Relaxed structures: R-3m RbHoO2(0001) on P42/nmc HfO2(101)

2 cells of RbHoO2(0001) on 1 of HfO2(101), with [11-20] along [010]; the film is strained by +5.0% and +3.5% in the plane and −2.5% along its normal. The learned potential PET-MAD placed the film on the substrate, for up to three pairs of terminations. DFT then relaxed up to 6 Å on each side of the interface, with the rest of the substrate held and the rest of the film rigid, and the same atoms of each slab alone.

The interface (14 Hf, 6 Ho, 40 O and 6 Rb atoms), relaxed in r2SCAN+rVV10:
66
Lattice="3.5642 0 0 0 6.265 0 0 0 53.76" pbc="T T F"
O 1.766 5.683 6.62
O 0 2.238 6.824
Hf 1.776 1.302 7.454
Hf 0.012 4.524 7.551
O 1.786 3.644 8.136
O 3.558 0.114 8.38
O 1.778 1.509 9.522
O 0.002 4.261 9.785
Hf 0.001 0.277 10.425
Hf 1.781 3.38 10.38
O 1.782 5.679 11.008
O 0 2.149 11.275
O 1.782 3.565 12.465
O 0 0.022 12.749
Hf 0 2.3 13.34
Hf 1.782 5.433 13.34
O 1.782 1.446 13.93
O 0 4.168 14.214
O 1.782 5.593 15.396
O 0 2.05 15.68
Hf 1.782 1.196 16.271
Hf 0 4.328 16.271
O 1.782 3.474 16.861
O 0 6.196 17.146
O 1.782 1.356 18.327
O 0 4.077 18.611
Hf 0 0.091 19.202
Hf 1.782 3.223 19.202
O 1.782 5.502 19.793
O 0 1.959 20.077
O 1.78 3.373 21.271
O 0.001 6.125 21.55
Hf 1.783 5.248 22.122
Hf 0.004 2.137 22.156
O 1.786 1.272 22.778
O 3.559 4.016 23.012
O 1.774 5.415 24.168
O 0.004 1.89 24.431
Hf 1.793 1.014 25.002
Hf 3.563 4.212 25.072
O 1.782 3.296 25.713
O 3.549 6.085 25.942
Rb 1.76 5.341 28.639
O 3.542 4.252 30.412
O 1.76 0.979 30.523
Ho 1.76 3.092 31.454
Ho 3.542 0.008 31.591
O 3.542 2.122 32.589
O 1.76 5.191 32.65
Rb 1.76 1.037 34.691
Rb 3.542 4.17 34.691
O 1.759 3.124 36.763
O 3.541 6.257 36.763
Ho 3.541 2.081 37.847
Ho 1.759 5.214 37.847
O 1.76 1.037 38.932
O 3.542 4.169 38.932
Rb 1.76 3.126 41.004
Rb 3.542 6.258 41.004
O 1.755 5.228 43.035
O 3.538 2.027 43.09
Ho 3.539 4.142 44.118
Ho 1.754 1.049 44.26
O 1.758 3.168 45.206
O 3.541 6.161 45.324
Rb 1.758 5.05 47.126

The strained slab of R-3m RbHoO2(0001) alone (6 Ho, 12 O and 6 Rb atoms), relaxed in r2SCAN+rVV10:
24
Lattice="3.5642 0 0 0 6.265 0 0 0 32" pbc="T T F"
Rb 1.758 5.369 6.812
O 3.54 4.281 8.541
O 1.758 0.996 8.671
Ho 1.758 3.111 9.606
Ho 3.54 0.028 9.747
O 3.54 2.146 10.733
O 1.758 5.203 10.797
Rb 1.761 1.054 12.845
Rb 3.543 4.186 12.845
O 3.543 0.009 14.916
O 1.761 3.141 14.916
Ho 3.543 2.098 16.001
Ho 1.761 5.23 16.001
O 1.762 1.054 17.086
O 3.544 4.186 17.086
Rb 3.543 0.01 19.157
Rb 1.761 3.142 19.157
O 3.54 2.044 21.244
O 1.757 5.245 21.189
Ho 3.541 4.159 22.272
Ho 1.756 1.065 22.414
O 1.76 3.184 23.36
O 3.543 6.178 23.478
Rb 1.76 5.066 25.279
